Relaxed structures: ScAgTe2

In ScAgTe2, every Ag atom was replaced by Na or K. Each began in the structure of ScAgTe2, and the atoms and the lattice relaxed within its symmetry.

ScAgTe2 (P-421m), relaxed in AM05 (VASP):
{"group": "P-42_1m", "cell": {"a": 6.691, "c": 4.569}, "sites": [["Ag", "2a", 0, 0, 0], ["Sc", "2c", 0, 0.5, 0.8228], ["Te", "4e", 0.2005, 0.7005, 0.3038]]}

ScAgTe2 (P-421m), relaxed in MS-B86bl (VASP):
{"group": "P-42_1m", "cell": {"a": 6.833, "c": 4.596}, "sites": [["Ag", "2a", 0, 0, 0], ["Sc", "2c", 0, 0.5, 0.8057], ["Te", "4e", 0.1991, 0.6991, 0.292]]}

ScAgTe2 (P-421m), relaxed in LDA (SIESTA):
{"group": "P-42_1m", "cell": {"a": 6.653, "c": 4.498}, "sites": [["Ag", "2a", 0, 0, 0], ["Sc", "2c", 0, 0.5, 0.8293], ["Te", "4e", 0.2017, 0.7017, 0.3103]]}

ScNaTe2 (P-421m), unstable to distortion according to a learned potential, relaxed in PBEsol (our DFT code):
{"group": "P-42_1m", "cell": {"a": 7.394, "c": 4.071}, "sites": [["Na", "2a", 0, 0, 0], ["Sc", "2c", 0, 0.5, 0.7778], ["Te", "4e", 0.1961, 0.6961, 0.2945]]}

ScNaTe2 (P-421m), unstable to distortion according to a learned potential, relaxed in r2SCAN (our DFT code):
{"group": "P-42_1m", "cell": {"a": 7.482, "c": 4.159}, "sites": [["Na", "2a", 0, 0, 0], ["Sc", "2c", 0, 0.5, 0.7715], ["Te", "4e", 0.1932, 0.6932, 0.2823]]}

ScNaTe2 (P-421m), unstable to distortion according to a learned potential, relaxed in AM05 (VASP):
{"group": "P-42_1m", "cell": {"a": 7.439, "c": 4.086}, "sites": [["Na", "2a", 0, 0, 0], ["Sc", "2c", 0, 0.5, 0.7766], ["Te", "4e", 0.1947, 0.6947, 0.2927]]}

ScNaTe2 (P-421m), unstable to distortion according to a learned potential, relaxed in MS-B86bl (VASP):
{"group": "P-42_1m", "cell": {"a": 7.558, "c": 4.175}, "sites": [["Na", "2a", 0, 0, 0], ["Sc", "2c", 0, 0.5, 0.7775], ["Te", "4e", 0.1922, 0.6922, 0.2858]]}

ScNaTe2 (P-421m), unstable to distortion according to a learned potential, relaxed in LDA (SIESTA):
{"group": "P-42_1m", "cell": {"a": 7.307, "c": 4.041}, "sites": [["Na", "2a", 0, 0, 0], ["Sc", "2c", 0, 0.5, 0.7789], ["Te", "4e", 0.1973, 0.6973, 0.2951]]}

ScKTe2 (P-421m), unstable to distortion according to a learned potential, relaxed in PBEsol (our DFT code):
{"group": "P-42_1m", "cell": {"a": 8.032, "c": 3.995}, "sites": [["K", "2a", 0, 0, 0], ["Sc", "2c", 0, 0.5, 0.8004], ["Te", "4e", 0.1802, 0.6802, 0.3307]]}

ScKTe2 (P-421m), unstable to distortion according to a learned potential, relaxed in r2SCAN (our DFT code):
{"group": "P-42_1m", "cell": {"a": 8.227, "c": 4.072}, "sites": [["K", "2a", 0, 0, 0], ["Sc", "2c", 0, 0.5, 0.8015], ["Te", "4e", 0.1743, 0.6743, 0.3196]]}

ScKTe2 (P-421m), unstable to distortion according to a learned potential, relaxed in AM05 (VASP):
{"group": "P-42_1m", "cell": {"a": 8.157, "c": 4.019}, "sites": [["K", "2a", 0, 0, 0], ["Sc", "2c", 0, 0.5, 0.7991], ["Te", "4e", 0.1763, 0.6763, 0.3255]]}

ScKTe2 (P-421m), unstable to distortion according to a learned potential, relaxed in MS-B86bl (VASP):
{"group": "P-42_1m", "cell": {"a": 8.475, "c": 4.113}, "sites": [["K", "2a", 0, 0, 0], ["Sc", "2c", 0, 0.5, 0.8097], ["Te", "4e", 0.1688, 0.6688, 0.3191]]}

ScKTe2 (P-421m), unstable to distortion according to a learned potential, relaxed in LDA (SIESTA):
{"group": "P-42_1m", "cell": {"a": 7.871, "c": 3.95}, "sites": [["K", "2a", 0, 0, 0], ["Sc", "2c", 0, 0.5, 0.7989], ["Te", "4e", 0.1848, 0.6848, 0.3355]]}

ScNaTe2 (P-421m), held on the lattice of ScAgTe2, relaxed in HSE06 (our DFT code):
{"group": "P-42_1m", "cell": {"a": 6.922, "c": 4.473}, "sites": [["Na", "2a", 0, 0, 0], ["Sc", "2c", 0, 0.5, 0.7874], ["Te", "4e", 0.1939, 0.6939, 0.2934]]}

ScNaTe2 (P-421m), held on the lattice of ScAgTe2, relaxed in PBEsol (our DFT code):
{"group": "P-42_1m", "cell": {"a": 6.679, "c": 4.554}, "sites": [["Na", "2a", 0, 0, 0], ["Sc", "2c", 0, 0.5, 0.8059], ["Te", "4e", 0.1942, 0.6942, 0.3083]]}

ScNaTe2 (P-421m), held on the lattice of ScAgTe2, relaxed in r2SCAN (our DFT code):
{"group": "P-42_1m", "cell": {"a": 6.933, "c": 4.48}, "sites": [["Na", "2a", 0, 0, 0], ["Sc", "2c", 0, 0.5, 0.7862], ["Te", "4e", 0.1945, 0.6945, 0.2927]]}

ScNaTe2 (P-421m), held on the lattice of ScAgTe2, relaxed in AM05 (VASP):
{"group": "P-42_1m", "cell": {"a": 6.691, "c": 4.569}, "sites": [["Na", "2a", 0, 0, 0], ["Sc", "2c", 0, 0.5, 0.8056], ["Te", "4e", 0.1937, 0.6937, 0.3079]]}

ScNaTe2 (P-421m), held on the lattice of ScAgTe2, relaxed in MS-B86bl (VASP):
{"group": "P-42_1m", "cell": {"a": 6.834, "c": 4.595}, "sites": [["Na", "2a", 0, 0, 0], ["Sc", "2c", 0, 0.5, 0.7982], ["Te", "4e", 0.1929, 0.6929, 0.3009]]}

ScNaTe2 (P-421m), held on the lattice of ScAgTe2, relaxed in LDA (SIESTA):
{"group": "P-42_1m", "cell": {"a": 6.653, "c": 4.499}, "sites": [["Na", "2a", 0, 0, 0], ["Sc", "2c", 0, 0.5, 0.8069], ["Te", "4e", 0.1952, 0.6952, 0.3074]]}
